Relaxed structures: Pa-3 MgTe2(100) on Fm-3m RbBr(100)

1 cell of MgTe2(100) on 2 of RbBr(100), with [001] along [001]; the film is strained by −2.6% and −2.6% in the plane and +2.1% along its normal. The learned potential PET-MAD placed the film on the substrate, for up to three pairs of terminations. DFT then relaxed up to 6 Å on each side of the interface, with the rest of the substrate held and the rest of the film rigid, and the same atoms of each slab alone.

The interface (12 Br, 14 Mg, 12 Rb and 28 Te atoms), relaxed in r2SCAN+rVV10:
66
Lattice="4.8483 4.8483 0 -4.8483 4.8483 0 0 0 57.6" pbc="T T F"
Rb -2.424 2.425 6.816
Rb 2.424 2.424 6.816
Br -0.001 4.847 6.815
Br 4.847 4.847 6.815
Br 2.419 2.424 10.238
Rb -4.837 4.857 10.23
Rb 0.011 4.857 10.23
Br 2.419 7.272 10.238
Br 0 0 13.67
Rb -2.424 2.424 13.67
Rb 2.424 2.424 13.67
Br 0 4.848 13.67
Rb 0 0 17.098
Br -2.424 2.424 17.098
Br 2.424 2.424 17.098
Rb 0 4.848 17.098
Br -0.001 4.823 20.508
Br -0.007 9.678 20.508
Rb -2.425 7.246 20.563
Rb 2.415 7.253 20.564
Rb -0.007 4.767 23.89
Rb 4.793 4.816 23.892
Br -2.429 7.219 24.053
Br 2.396 7.241 24.056
Te -3.851 4.741 27.374
Te -0.064 5.805 27.375
Mg -2.466 7 28.43
Mg 2.195 7.19 28.43
Te -0.119 3.582 29.016
Te 3.623 4.686 29.016
Te -2.582 5.952 31.099
Te 1.142 7.075 31.097
Mg 4.653 4.662 31.849
Mg -0.147 4.613 31.85
Te -1.488 2.227 32.721
Te 2.268 3.323 32.721
Te -3.913 4.648 34.66
Te -0.158 5.747 34.66
Mg -2.586 7.075 35.489
Mg 2.263 7.074 35.486
Te -0.163 3.548 36.315
Te 3.586 4.65 36.32
Te -2.586 5.973 38.255
Te 1.164 7.072 38.251
Mg -0.157 4.647 39.081
Mg -0.16 9.498 39.083
Te -1.488 2.227 39.911
Te 2.268 3.323 39.912
Te -3.913 4.648 41.85
Te -0.158 5.747 41.85
Mg -2.586 7.075 42.68
Mg 2.263 7.074 42.676
Te -0.163 3.548 43.505
Te 3.586 4.65 43.51
Te -2.586 5.973 45.445
Te 1.164 7.072 45.441
Mg -0.175 4.699 46.318
Mg -0.112 9.483 46.321
Te -1.446 2.226 47.029
Te 2.263 3.365 47.029
Te -3.948 4.604 49.146
Te -0.205 5.704 49.144
Mg 2.154 2.321 49.649
Mg 2.355 6.956 49.65
Te -0.241 3.468 50.777
Te 3.515 4.571 50.785

The strained slab of Pa-3 MgTe2(100) alone (14 Mg and 28 Te atoms), relaxed in r2SCAN+rVV10:
42
Lattice="4.8483 4.8483 0 -4.8483 4.8483 0 0 0 38.4" pbc="T T F"
Te -3.854 4.747 7.457
Te -0.054 5.795 7.457
Mg -2.441 6.966 8.594
Mg 2.165 7.209 8.594
Te -0.115 3.586 9.123
Te 3.632 4.686 9.121
Te -2.584 5.935 11.237
Te 1.126 7.073 11.234
Mg -0.144 4.599 11.955
Mg 4.639 4.664 11.955
Te -1.49 2.225 12.836
Te 2.265 3.321 12.836
Te -3.916 4.646 14.774
Te -0.16 5.745 14.774
Mg -2.588 7.072 15.604
Mg 2.261 7.072 15.601
Te -0.165 3.546 16.43
Te 3.583 4.647 16.435
Te -2.588 5.97 18.37
Te 1.161 7.07 18.366
Mg -0.16 4.645 19.196
Mg -0.163 9.496 19.198
Te -1.49 2.225 20.026
Te 2.265 3.321 20.026
Te -3.916 4.646 21.965
Te -0.16 5.745 21.965
Mg -2.588 7.072 22.795
Mg 2.261 7.072 22.791
Te -0.165 3.546 23.62
Te 3.583 4.647 23.625
Te -2.588 5.97 25.56
Te 1.161 7.07 25.556
Mg -0.178 4.696 26.433
Mg -0.115 9.481 26.436
Te -1.449 2.223 27.144
Te 2.26 3.363 27.144
Te -3.951 4.602 29.261
Te -0.207 5.702 29.258
Mg 2.151 2.319 29.764
Mg 2.352 6.954 29.765
Te -0.243 3.466 30.892
Te 3.513 4.568 30.899
